Relaxed structures from a DFT study of these cases:
- a 2-atom Ni cluster on bare β-Si3N4(0001)
- a single Ni adatom on bare β-Si3N4(0001)
- a 3-atom Ni cluster on bare β-Si3N4(0001)
- a 4-atom Ni cluster on bare β-Si3N4(0001)
- a 5-atom Ni cluster on bare β-Si3N4(0001)
- a 6-atom Ni cluster on bare β-Si3N4(0001)

They can include metastable forms and reference structures, such as a clean host or a free molecule. Learned potentials proposed many of the starting structures, and made any amorphous part.

A slab (H18N60NiSi45), relaxed in r2SCAN+rVV10 with the first 60 atoms held:
124
Lattice="13.1581 0 0 -6.5791 11.3953 0 0 0 25.8" pbc="T T F"
H 10.907 0.976 2
H 6.859 1.36 2
H 1.971 1.461 2
H 4.328 4.775 2
H 0.28 5.159 2
H 8.55 5.26 2
H -2.251 8.573 2
H 6.859 8.957 2
H 1.971 9.058 2
H 4.547 1.866 2.36
H -0.658 2.726 2.36
H 9.269 3.005 2.36
H -2.032 5.664 2.36
H 5.922 6.525 2.36
H 2.69 6.803 2.36
H 4.547 9.463 2.36
H -0.657 10.323 2.36
H -3.889 10.601 2.36
N 8.772 0 3.197
Si 10.487 0.212 3.197
Si 7.731 1.379 3.197
Si 1.52 2.207 3.197
N -0.204 2.392 3.197
N 4.609 2.426 3.197
N 8.752 2.779 3.197
N 2.193 3.798 3.197
Si 3.908 4.011 3.197
Si 1.152 5.177 3.197
Si 8.099 6.006 3.197
N -1.97 6.225 3.197
N 6.376 6.19 3.197
N 2.173 6.577 3.197
N -4.386 7.597 3.197
Si -2.672 7.809 3.197
Si 7.731 8.975 3.197
Si 1.52 9.804 3.197
N -0.204 9.989 3.197
N 4.609 10.023 3.197
N -4.406 10.375 3.197
N 4.386 0 4.649
N 10.985 1.02 4.649
N 1.97 1.372 4.649
N 6.782 1.406 4.649
Si 5.059 1.591 4.649
Si -1.152 2.42 4.649
Si 9.251 3.586 4.649
N -2.193 3.798 4.649
N 4.406 4.818 4.649
N 0.203 5.205 4.649
N 8.549 5.171 4.649
Si -1.52 5.39 4.649
Si 5.427 6.218 4.649
Si 2.672 7.384 4.649
N 4.386 7.597 4.649
N -2.173 8.617 4.649
N 1.97 8.969 4.649
N 6.782 9.003 4.649
Si 5.059 9.188 4.649
Si -1.152 10.017 4.649
Si -3.908 11.183 4.649
Si 7.765 1.382 6.049
Si 10.51 0.184 6.074
Si 1.489 2.209 6.073
N -0.238 2.345 6.12
N 4.652 2.425 6.109
N 8.74 2.807 6.114
N 2.173 3.799 6.098
Si 3.898 3.99 6.075
Si 1.158 5.208 6.079
Si 8.085 6.018 6.091
N -1.911 6.211 6.124
N 6.359 6.172 6.099
N 2.148 6.63 6.117
N -4.37 7.608 6.101
Si -2.645 7.782 6.081
Si 7.752 8.996 6.071
Si 1.485 9.794 6.076
N -0.239 9.948 6.121
N 4.669 10.019 6.12
N -4.424 10.426 6.117
N 2.208 11.379 6.103
N 6.825 1.242 7.494
N 2.07 1.46 7.545
N 4.264 4.874 7.493
N 8.636 5.257 7.527
N 6.816 8.892 7.545
N 4.388 0.022 7.632
N 10.881 1.044 7.562
Si 5.116 1.585 7.593
Si -1.162 2.409 7.648
Si 9.216 3.638 7.621
N 10.945 3.779 7.643
N 0.242 5.11 7.566
Si 5.397 6.194 7.58
Si 2.678 7.404 7.644
N 4.397 7.601 7.605
N -2.263 8.63 7.563
N 2.028 9.039 7.555
Si 5.094 9.173 7.636
Si -3.911 11.208 7.64
Si -1.502 5.371 7.661
Si -1.178 10.006 7.653
Si 7.915 1.447 8.761
Si 1.381 2.388 8.782
Si 1.417 5.237 8.796
Si -2.752 7.557 8.797
Si -5.188 9.033 8.779
Si 1.338 9.962 8.796
Si 3.881 11.359 8.793
Si 4.026 3.963 8.939
N -0.202 2.383 9.029
N 4.957 2.577 8.969
N 8.465 2.947 9.012
N 6.338 5.921 8.964
Si 8.006 5.94 9.006
N -1.937 6.203 9.05
N 2.191 6.616 9.045
N 4.652 9.986 9.045
N -4.42 10.418 9.028
N -0.239 10 9.053
N 8.781 0.026 9.256
N 2.276 3.79 9.266
N 8.736 7.573 9.255
Ni 6.288 3.984 9.403

A slab (H18N60NiSi45), relaxed in r2SCAN+rVV10 with the first 60 atoms held:
124
Lattice="13.1581 0 0 -6.5791 11.3953 0 0 0 25.8" pbc="T T F"
H 10.907 0.976 2
H 6.859 1.36 2
H 1.971 1.461 2
H 4.328 4.775 2
H 0.28 5.159 2
H 8.55 5.26 2
H -2.251 8.573 2
H 6.859 8.957 2
H 1.971 9.058 2
H 4.547 1.866 2.36
H -0.658 2.726 2.36
H 9.269 3.005 2.36
H -2.032 5.664 2.36
H 5.922 6.525 2.36
H 2.69 6.803 2.36
H 4.547 9.463 2.36
H -0.657 10.323 2.36
H -3.889 10.601 2.36
N 8.772 0 3.197
Si 10.487 0.212 3.197
Si 7.731 1.379 3.197
Si 1.52 2.207 3.197
N -0.204 2.392 3.197
N 4.609 2.426 3.197
N 8.752 2.779 3.197
N 2.193 3.798 3.197
Si 3.908 4.011 3.197
Si 1.152 5.177 3.197
Si 8.099 6.006 3.197
N -1.97 6.225 3.197
N 6.376 6.19 3.197
N 2.173 6.577 3.197
N -4.386 7.597 3.197
Si -2.672 7.809 3.197
Si 7.731 8.975 3.197
Si 1.52 9.804 3.197
N -0.204 9.989 3.197
N 4.609 10.023 3.197
N -4.406 10.375 3.197
N 4.386 0 4.649
N 10.985 1.02 4.649
N 1.97 1.372 4.649
N 6.782 1.406 4.649
Si 5.059 1.591 4.649
Si -1.152 2.42 4.649
Si 9.251 3.586 4.649
N -2.193 3.798 4.649
N 4.406 4.818 4.649
N 0.203 5.205 4.649
N 8.549 5.171 4.649
Si -1.52 5.39 4.649
Si 5.427 6.218 4.649
Si 2.672 7.384 4.649
N 4.386 7.597 4.649
N -2.173 8.617 4.649
N 1.97 8.969 4.649
N 6.782 9.003 4.649
Si 5.059 9.188 4.649
Si -1.152 10.017 4.649
Si -3.908 11.183 4.649
Si 10.491 0.184 6.071
Si 7.74 1.389 6.098
Si 1.482 2.205 6.073
N -0.238 2.35 6.119
N 4.636 2.419 6.11
N 8.741 2.807 6.106
N 2.174 3.798 6.11
Si 3.899 3.978 6.054
Si 1.161 5.213 6.077
Si 8.086 6.028 6.068
N -1.915 6.219 6.116
N 6.353 6.151 6.114
N 2.16 6.627 6.123
N -4.377 7.616 6.097
Si -2.649 7.787 6.077
Si 7.747 9.003 6.072
Si 1.485 9.797 6.079
N -0.24 9.945 6.119
N 4.66 10.012 6.118
N -4.433 10.43 6.119
N 2.191 11.381 6.108
N 10.867 1.05 7.542
N 6.803 1.306 7.533
N 4.262 4.843 7.514
N 8.687 5.28 7.484
N 6.814 8.876 7.549
N 4.375 0.014 7.617
N 2.029 1.45 7.558
Si 5.102 1.584 7.621
Si -1.184 2.396 7.637
Si 9.24 3.628 7.586
N 10.957 3.787 7.615
N 0.229 5.124 7.553
Si -1.511 5.374 7.643
Si 5.399 6.163 7.605
N 4.41 7.578 7.64
N -2.267 8.633 7.558
N 2.032 9.042 7.56
Si 5.086 9.177 7.643
Si -1.172 10.014 7.649
Si -3.914 11.207 7.643
Si 2.677 7.413 7.654
Si 1.31 2.352 8.796
Si 3.849 3.785 8.764
Si 1.369 5.261 8.798
Si -2.724 7.571 8.799
Si -5.196 9.035 8.783
Si 1.346 10.004 8.793
Si 3.84 11.372 8.776
Si 8.04 5.993 8.908
Si 7.686 1.489 9.034
N -0.266 2.364 9.049
N 4.77 2.496 9.027
N 8.506 2.962 8.976
N 6.37 5.843 8.979
N -1.953 6.19 9.047
N -0.236 9.972 9.039
N 4.658 10.017 9.029
N -4.414 10.407 9.035
N 2.194 6.606 9.051
N 8.772 0.048 9.243
N 2.186 3.784 9.26
N 8.75 7.568 9.267
Ni 7.042 4.098 9.509

A slab (H18N60NiSi45), relaxed in r2SCAN+rVV10 with the first 60 atoms held:
124
Lattice="13.1581 0 0 -6.5791 11.3953 0 0 0 25.8" pbc="T T F"
H 10.907 0.976 2
H 6.859 1.36 2
H 1.971 1.461 2
H 4.328 4.775 2
H 0.28 5.159 2
H 8.55 5.26 2
H -2.251 8.573 2
H 6.859 8.957 2
H 1.971 9.058 2
H 4.547 1.866 2.36
H -0.658 2.726 2.36
H 9.269 3.005 2.36
H -2.032 5.664 2.36
H 5.922 6.525 2.36
H 2.69 6.803 2.36
H 4.547 9.463 2.36
H -0.657 10.323 2.36
H -3.889 10.601 2.36
N 8.772 0 3.197
Si 10.487 0.212 3.197
Si 7.731 1.379 3.197
Si 1.52 2.207 3.197
N -0.204 2.392 3.197
N 4.609 2.426 3.197
N 8.752 2.779 3.197
N 2.193 3.798 3.197
Si 3.908 4.011 3.197
Si 1.152 5.177 3.197
Si 8.099 6.006 3.197
N -1.97 6.225 3.197
N 6.376 6.19 3.197
N 2.173 6.577 3.197
N -4.386 7.597 3.197
Si -2.672 7.809 3.197
Si 7.731 8.975 3.197
Si 1.52 9.804 3.197
N -0.204 9.989 3.197
N 4.609 10.023 3.197
N -4.406 10.375 3.197
N 4.386 0 4.649
N 10.985 1.02 4.649
N 1.97 1.372 4.649
N 6.782 1.406 4.649
Si 5.059 1.591 4.649
Si -1.152 2.42 4.649
Si 9.251 3.586 4.649
N -2.193 3.798 4.649
N 4.406 4.818 4.649
N 0.203 5.205 4.649
N 8.549 5.171 4.649
Si -1.52 5.39 4.649
Si 5.427 6.218 4.649
Si 2.672 7.384 4.649
N 4.386 7.597 4.649
N -2.173 8.617 4.649
N 1.97 8.969 4.649
N 6.782 9.003 4.649
Si 5.059 9.188 4.649
Si -1.152 10.017 4.649
Si -3.908 11.183 4.649
N 8.781 0.018 6.098
Si 10.509 0.19 6.077
Si 7.747 1.406 6.072
Si 1.484 2.2 6.08
N -0.242 2.348 6.12
N 4.66 2.415 6.118
N 8.726 2.833 6.119
N 2.191 3.783 6.106
Si 3.912 3.982 6.071
Si 1.163 5.187 6.097
Si 8.062 6.003 6.074
N 6.341 6.146 6.119
N -1.943 6.218 6.112
N 2.163 6.604 6.104
N 8.753 7.595 6.107
Si -2.681 7.777 6.053
Si 7.74 9.011 6.077
Si 1.507 9.825 6.069
N -0.226 9.95 6.113
N 4.666 10.018 6.117
N -4.42 10.426 6.122
N 6.812 1.278 7.549
N 4.289 4.847 7.543
N 0.228 5.101 7.532
N -2.321 8.646 7.51
N 2.103 9.075 7.486
N 10.889 1.036 7.56
N 2.031 1.444 7.561
Si 5.085 1.58 7.642
Si 9.244 3.607 7.644
N -2.203 3.816 7.623
N 8.611 5.249 7.559
Si -1.472 5.385 7.622
Si 5.395 6.194 7.636
Si 2.663 7.425 7.583
N 4.38 7.585 7.611
N 6.809 8.921 7.554
Si 5.07 9.173 7.642
Si -1.181 9.963 7.602
N -2.17 11.378 7.639
Si -1.174 2.416 7.652
Si -3.903 11.211 7.654
Si 7.96 1.431 8.783
Si 1.344 2.407 8.795
Si 3.838 3.776 8.777
Si 7.89 6.15 8.795
Si -2.725 7.589 8.764
Si -5.208 9.058 8.798
Si 3.848 11.364 8.798
Si 1.452 9.774 8.916
N -0.237 2.374 9.042
N 4.656 2.42 9.029
N 8.744 2.803 9.033
Si 1.115 5.29 9.027
N 6.314 6.164 9.048
N -1.779 6.314 9.027
N 1.936 6.756 8.972
N -0.216 9.634 8.977
N 4.629 9.989 9.047
N -4.384 10.403 9.052
N 2.191 3.847 9.246
N 8.77 7.581 9.259
N 2.164 11.357 9.266
Ni 0.426 7.862 9.485

A slab (H18N60NiSi45), relaxed in PBEsol with the first 60 atoms held:
124
Lattice="13.1581 0 0 -6.5791 11.3953 0 0 0 25.8" pbc="T T F"
H 10.907 0.976 2
H 6.859 1.36 2
H 1.971 1.461 2
H 4.328 4.775 2
H 0.28 5.159 2
H 8.55 5.26 2
H -2.251 8.573 2
H 6.859 8.957 2
H 1.971 9.058 2
H 4.547 1.866 2.36
H -0.658 2.726 2.36
H 9.269 3.005 2.36
H -2.032 5.664 2.36
H 5.922 6.525 2.36
H 2.69 6.803 2.36
H 4.547 9.463 2.36
H -0.657 10.323 2.36
H -3.889 10.601 2.36
N 8.772 0 3.197
Si 10.487 0.212 3.197
Si 7.731 1.379 3.197
Si 1.52 2.207 3.197
N -0.204 2.392 3.197
N 4.609 2.426 3.197
N 8.752 2.779 3.197
N 2.193 3.798 3.197
Si 3.908 4.011 3.197
Si 1.152 5.177 3.197
Si 8.099 6.006 3.197
N -1.97 6.225 3.197
N 6.376 6.19 3.197
N 2.173 6.577 3.197
N -4.386 7.597 3.197
Si -2.672 7.809 3.197
Si 7.731 8.975 3.197
Si 1.52 9.804 3.197
N -0.204 9.989 3.197
N 4.609 10.023 3.197
N -4.406 10.375 3.197
N 4.386 0 4.649
N 10.985 1.02 4.649
N 1.97 1.372 4.649
N 6.782 1.406 4.649
Si 5.059 1.591 4.649
Si -1.152 2.42 4.649
Si 9.251 3.586 4.649
N -2.193 3.798 4.649
N 4.406 4.818 4.649
N 0.203 5.205 4.649
N 8.549 5.171 4.649
Si -1.52 5.39 4.649
Si 5.427 6.218 4.649
Si 2.672 7.384 4.649
N 4.386 7.597 4.649
N -2.173 8.617 4.649
N 1.97 8.969 4.649
N 6.782 9.003 4.649
Si 5.059 9.188 4.649
Si -1.152 10.017 4.649
Si -3.908 11.183 4.649
Si 10.5 0.19 6.082
Si 7.756 1.378 6.084
Si 1.491 2.192 6.085
N -0.232 2.331 6.123
N 4.638 2.421 6.12
N 8.752 2.795 6.102
N 2.167 3.789 6.113
Si 3.887 3.981 6.057
Si 1.16 5.212 6.084
Si 8.085 6.028 6.08
N -1.902 6.225 6.125
N 6.352 6.159 6.116
N 2.15 6.636 6.131
N -4.38 7.619 6.114
Si -2.648 7.792 6.089
Si 7.735 9.002 6.086
Si 1.481 9.788 6.092
N -0.25 9.938 6.136
N 4.663 10.018 6.123
N -4.434 10.428 6.125
N 2.2 11.372 6.12
N 6.815 1.272 7.521
N 4.224 4.881 7.492
N 8.675 5.261 7.491
N 10.866 1.072 7.557
N 2.065 1.436 7.576
Si 5.116 1.593 7.621
Si -1.158 2.408 7.646
Si 9.271 3.632 7.57
N -2.173 3.796 7.595
N 0.248 5.115 7.573
Si 5.395 6.173 7.607
N 4.398 7.589 7.649
N -2.287 8.621 7.589
N 6.785 8.869 7.559
N 2.021 9.049 7.587
N 4.38 0.022 7.66
Si -1.494 5.388 7.658
Si 2.667 7.41 7.675
Si 5.057 9.19 7.655
Si -1.179 9.998 7.682
Si -3.912 11.168 7.663
Si 10.378 0.013 8.796
Si 1.352 2.369 8.801
Si 3.948 3.854 8.804
Si 1.414 5.241 8.808
Si -2.794 7.511 8.804
Si 7.953 8.95 8.792
Si 1.326 10.035 8.812
Si 7.74 1.576 8.951
N 4.986 2.609 9.022
N 8.623 2.978 9
N 6.277 5.745 9.005
Si 7.94 5.823 8.954
N 4.583 10.023 9.047
N -4.397 10.323 9.045
N -0.232 2.399 9.064
N -1.938 6.175 9.079
N 2.213 6.606 9.092
N -0.256 9.987 9.09
N 8.721 0.108 9.301
N 2.267 3.773 9.29
Ni 6.84 3.772 9.317
N 8.68 7.453 9.292

A slab (H18N60NiSi45), relaxed in rev-vdW-DF2 with the first 60 atoms held:
124
Lattice="13.1581 0 0 -6.5791 11.3953 0 0 0 25.8" pbc="T T F"
H 10.907 0.976 2
H 6.859 1.36 2
H 1.971 1.461 2
H 4.328 4.775 2
H 0.28 5.159 2
H 8.55 5.26 2
H -2.251 8.573 2
H 6.859 8.957 2
H 1.971 9.058 2
H 4.547 1.866 2.36
H -0.658 2.726 2.36
H 9.269 3.005 2.36
H -2.032 5.664 2.36
H 5.922 6.525 2.36
H 2.69 6.803 2.36
H 4.547 9.463 2.36
H -0.657 10.323 2.36
H -3.889 10.601 2.36
N 8.772 0 3.197
Si 10.487 0.212 3.197
Si 7.731 1.379 3.197
Si 1.52 2.207 3.197
N -0.204 2.392 3.197
N 4.609 2.426 3.197
N 8.752 2.779 3.197
N 2.193 3.798 3.197
Si 3.908 4.011 3.197
Si 1.152 5.177 3.197
Si 8.099 6.006 3.197
N -1.97 6.225 3.197
N 6.376 6.19 3.197
N 2.173 6.577 3.197
N -4.386 7.597 3.197
Si -2.672 7.809 3.197
Si 7.731 8.975 3.197
Si 1.52 9.804 3.197
N -0.204 9.989 3.197
N 4.609 10.023 3.197
N -4.406 10.375 3.197
N 4.386 0 4.649
N 10.985 1.02 4.649
N 1.97 1.372 4.649
N 6.782 1.406 4.649
Si 5.059 1.591 4.649
Si -1.152 2.42 4.649
Si 9.251 3.586 4.649
N -2.193 3.798 4.649
N 4.406 4.818 4.649
N 0.203 5.205 4.649
N 8.549 5.171 4.649
Si -1.52 5.39 4.649
Si 5.427 6.218 4.649
Si 2.672 7.384 4.649
N 4.386 7.597 4.649
N -2.173 8.617 4.649
N 1.97 8.969 4.649
N 6.782 9.003 4.649
Si 5.059 9.188 4.649
Si -1.152 10.017 4.649
Si -3.908 11.183 4.649
Si 10.5 0.189 6.088
Si 7.752 1.382 6.093
Si 1.489 2.193 6.091
N -0.234 2.333 6.13
N 4.642 2.42 6.126
N 8.75 2.801 6.109
N 2.17 3.79 6.114
Si 3.893 3.983 6.065
Si 1.161 5.212 6.09
Si 8.083 6.024 6.087
N -1.904 6.223 6.13
N 6.349 6.156 6.123
N 2.152 6.636 6.136
N -4.381 7.617 6.115
Si -2.649 7.791 6.095
Si 7.736 9.003 6.091
Si 1.481 9.789 6.097
N -0.251 9.939 6.141
N 4.664 10.016 6.13
N -4.433 10.43 6.132
N 2.198 11.375 6.122
N 6.818 1.283 7.54
N 4.231 4.87 7.512
N 8.666 5.263 7.51
N 10.866 1.062 7.57
N 2.053 1.442 7.588
Si 5.115 1.593 7.635
Si 9.267 3.636 7.583
N -2.175 3.797 7.602
N 0.249 5.12 7.582
Si 5.396 6.17 7.623
N -2.285 8.619 7.598
N 6.795 8.874 7.573
N 2.018 9.049 7.597
N 4.38 0.021 7.662
Si -1.165 2.403 7.656
Si -1.491 5.388 7.666
Si 2.667 7.413 7.683
N 4.398 7.589 7.655
Si 5.067 9.188 7.666
Si -1.181 9.996 7.689
Si -3.916 11.179 7.673
Si 10.397 0.016 8.832
Si 1.343 2.351 8.839
Si 3.929 3.851 8.829
Si 1.388 5.252 8.845
Si -2.772 7.528 8.841
Si 7.943 8.97 8.829
Si 1.33 10.012 8.846
Si 7.746 1.562 8.981
N 4.943 2.587 9.045
N 8.64 2.958 9.015
N 6.285 5.782 9.03
Si 7.951 5.845 8.983
N -0.245 2.394 9.082
N -1.934 6.175 9.093
N 2.214 6.608 9.105
N -0.259 9.985 9.103
N 4.595 10.017 9.065
N -4.398 10.342 9.065
N 8.73 0.091 9.318
N 2.246 3.777 9.307
N 8.695 7.475 9.312
Ni 6.861 3.794 9.376

A slab (H18N60Ni2Si45, net moment 2 μB), relaxed in r2SCAN+rVV10 with the first 60 atoms held:
125
Lattice="13.1581 0 0 -6.5791 11.3953 0 0 0 25.8" pbc="T T F"
H 10.907 0.976 2
H 6.859 1.36 2
H 1.971 1.461 2
H 4.328 4.775 2
H 0.28 5.159 2
H 8.55 5.26 2
H -2.251 8.573 2
H 6.859 8.957 2
H 1.971 9.058 2
H 4.547 1.866 2.36
H -0.658 2.726 2.36
H 9.269 3.005 2.36
H -2.032 5.664 2.36
H 5.922 6.525 2.36
H 2.69 6.803 2.36
H 4.547 9.463 2.36
H -0.657 10.323 2.36
H -3.889 10.601 2.36
N 8.772 0 3.197
Si 10.487 0.212 3.197
Si 7.731 1.379 3.197
Si 1.52 2.207 3.197
N -0.204 2.392 3.197
N 4.609 2.426 3.197
N 8.752 2.779 3.197
N 2.193 3.798 3.197
Si 3.908 4.011 3.197
Si 1.152 5.177 3.197
Si 8.099 6.006 3.197
N -1.97 6.225 3.197
N 6.376 6.19 3.197
N 2.173 6.577 3.197
N -4.386 7.597 3.197
Si -2.672 7.809 3.197
Si 7.731 8.975 3.197
Si 1.52 9.804 3.197
N -0.204 9.989 3.197
N 4.609 10.023 3.197
N -4.406 10.375 3.197
N 4.386 0 4.649
N 10.985 1.02 4.649
N 1.97 1.372 4.649
N 6.782 1.406 4.649
Si 5.059 1.591 4.649
Si -1.152 2.42 4.649
Si 9.251 3.586 4.649
N -2.193 3.798 4.649
N 4.406 4.818 4.649
N 0.203 5.205 4.649
N 8.549 5.171 4.649
Si -1.52 5.39 4.649
Si 5.427 6.218 4.649
Si 2.672 7.384 4.649
N 4.386 7.597 4.649
N -2.173 8.617 4.649
N 1.97 8.969 4.649
N 6.782 9.003 4.649
Si 5.059 9.188 4.649
Si -1.152 10.017 4.649
Si -3.908 11.183 4.649
Si 10.506 0.181 6.071
Si 7.761 1.389 6.058
Si 1.492 2.204 6.073
N -0.232 2.335 6.114
N 4.659 2.428 6.12
N 8.761 2.793 6.107
N 2.174 3.792 6.095
Si 3.898 3.99 6.069
Si 1.166 5.204 6.072
Si 8.076 5.998 6.112
N -1.914 6.219 6.116
N 6.351 6.171 6.106
N 2.147 6.627 6.112
N -4.373 7.593 6.116
Si -2.651 7.785 6.081
Si 7.754 8.989 6.073
Si 1.478 9.795 6.076
N -0.245 9.961 6.127
N 4.662 10.016 6.117
N -4.417 10.422 6.119
N 2.197 11.382 6.118
N 6.843 1.328 7.537
N 4.232 4.894 7.474
N 8.582 5.201 7.546
N 6.814 8.881 7.54
N 2.016 9.026 7.546
N 10.895 1.027 7.552
N 2.058 1.459 7.557
Si 5.112 1.621 7.634
Si -1.158 2.395 7.636
Si 9.284 3.632 7.576
N -2.168 3.792 7.583
N 0.244 5.125 7.552
Si -1.489 5.386 7.639
Si 5.381 6.204 7.581
Si 2.674 7.4 7.635
N 4.385 7.609 7.599
N -2.266 8.626 7.569
Si 5.099 9.173 7.633
Si -3.911 11.205 7.649
N 4.394 0.041 7.652
Si -1.188 10.009 7.66
Si 7.958 1.399 8.793
Si 1.347 2.387 8.782
Si 1.38 5.264 8.801
Si -2.778 7.538 8.795
Si -5.187 9 8.777
Si 1.338 9.925 8.803
Si 3.899 11.351 8.794
Si 3.933 3.998 8.914
N -0.234 2.365 9.038
N 4.893 2.622 9.006
N 8.849 2.748 9.021
N 6.295 5.926 8.984
N -1.933 6.195 9.037
N 2.183 6.628 9.049
N 4.674 9.98 9.05
N -4.42 10.389 9.022
Si 7.991 5.841 9.115
N -0.238 10.01 9.054
N 2.21 3.806 9.264
N 8.719 7.536 9.255
N 2.217 11.363 9.27
Ni 5.993 4.157 9.664
Ni 8.426 4.055 10.298

A slab (H18N60Ni2Si45), relaxed in r2SCAN+rVV10 with the first 60 atoms held:
125
Lattice="13.1581 0 0 -6.5791 11.3953 0 0 0 25.8" pbc="T T F"
H 10.907 0.976 2
H 6.859 1.36 2
H 1.971 1.461 2
H 4.328 4.775 2
H 0.28 5.159 2
H 8.55 5.26 2
H -2.251 8.573 2
H 6.859 8.957 2
H 1.971 9.058 2
H 4.547 1.866 2.36
H -0.658 2.726 2.36
H 9.269 3.005 2.36
H -2.032 5.664 2.36
H 5.922 6.525 2.36
H 2.69 6.803 2.36
H 4.547 9.463 2.36
H -0.657 10.323 2.36
H -3.889 10.601 2.36
N 8.772 0 3.197
Si 10.487 0.212 3.197
Si 7.731 1.379 3.197
Si 1.52 2.207 3.197
N -0.204 2.392 3.197
N 4.609 2.426 3.197
N 8.752 2.779 3.197
N 2.193 3.798 3.197
Si 3.908 4.011 3.197
Si 1.152 5.177 3.197
Si 8.099 6.006 3.197
N -1.97 6.225 3.197
N 6.376 6.19 3.197
N 2.173 6.577 3.197
N -4.386 7.597 3.197
Si -2.672 7.809 3.197
Si 7.731 8.975 3.197
Si 1.52 9.804 3.197
N -0.204 9.989 3.197
N 4.609 10.023 3.197
N -4.406 10.375 3.197
N 4.386 0 4.649
N 10.985 1.02 4.649
N 1.97 1.372 4.649
N 6.782 1.406 4.649
Si 5.059 1.591 4.649
Si -1.152 2.42 4.649
Si 9.251 3.586 4.649
N -2.193 3.798 4.649
N 4.406 4.818 4.649
N 0.203 5.205 4.649
N 8.549 5.171 4.649
Si -1.52 5.39 4.649
Si 5.427 6.218 4.649
Si 2.672 7.384 4.649
N 4.386 7.597 4.649
N -2.173 8.617 4.649
N 1.97 8.969 4.649
N 6.782 9.003 4.649
Si 5.059 9.188 4.649
Si -1.152 10.017 4.649
Si -3.908 11.183 4.649
N 8.769 0.013 6.115
Si 10.504 0.196 6.109
Si 7.741 1.409 6.081
Si 1.496 2.229 6.06
N -0.22 2.394 6.106
N 4.655 2.404 6.127
N 8.729 2.831 6.116
N 2.203 3.809 6.116
Si 3.936 3.979 6.076
Si 1.169 5.209 6.071
Si 8.068 6.005 6.072
N 6.345 6.142 6.112
N -1.907 6.23 6.114
N 2.153 6.625 6.116
N -4.37 7.584 6.094
Si -2.654 7.789 6.073
Si 7.754 8.977 6.068
Si 1.497 9.817 6.073
N -0.237 9.956 6.118
N 4.638 10.011 6.105
N -4.431 10.417 6.119
N 10.943 1.034 7.542
N 2.002 1.462 7.54
N 4.331 4.828 7.548
N 0.238 5.122 7.55
N 6.804 8.812 7.473
N 2.061 9.055 7.539
N 6.824 1.322 7.571
Si -1.213 2.43 7.569
Si 9.236 3.617 7.638
N -2.204 3.826 7.577
N 8.595 5.248 7.553
Si -1.498 5.398 7.633
Si 5.41 6.211 7.636
Si 2.665 7.422 7.633
N 4.376 7.59 7.597
N -2.29 8.651 7.557
Si 5.097 9.154 7.579
Si -1.167 10.005 7.649
Si -3.958 11.215 7.629
Si 5.086 1.564 7.662
N -2.232 11.382 7.651
Si 8.026 1.421 8.794
Si 1.381 2.373 8.81
Si 3.886 3.787 8.801
Si 1.376 5.289 8.792
Si 7.906 6.163 8.801
Si -2.746 7.572 8.78
Si 1.387 10.002 8.777
Si 7.723 9.008 8.914
N -0.237 2.5 9.019
N 8.765 2.824 9.037
N -1.938 6.213 9.035
N 6.324 6.176 9.05
N 2.178 6.645 9.046
N -0.2 9.98 9.019
N 4.883 10.082 8.981
N -4.717 10.521 8.997
Si 10.698 0.198 9.102
N 4.609 2.385 9.055
N 2.202 3.825 9.268
N 8.752 7.611 9.265
N 2.287 11.381 9.255
Ni 6.575 10.733 9.655
Ni 12.038 1.462 10.286
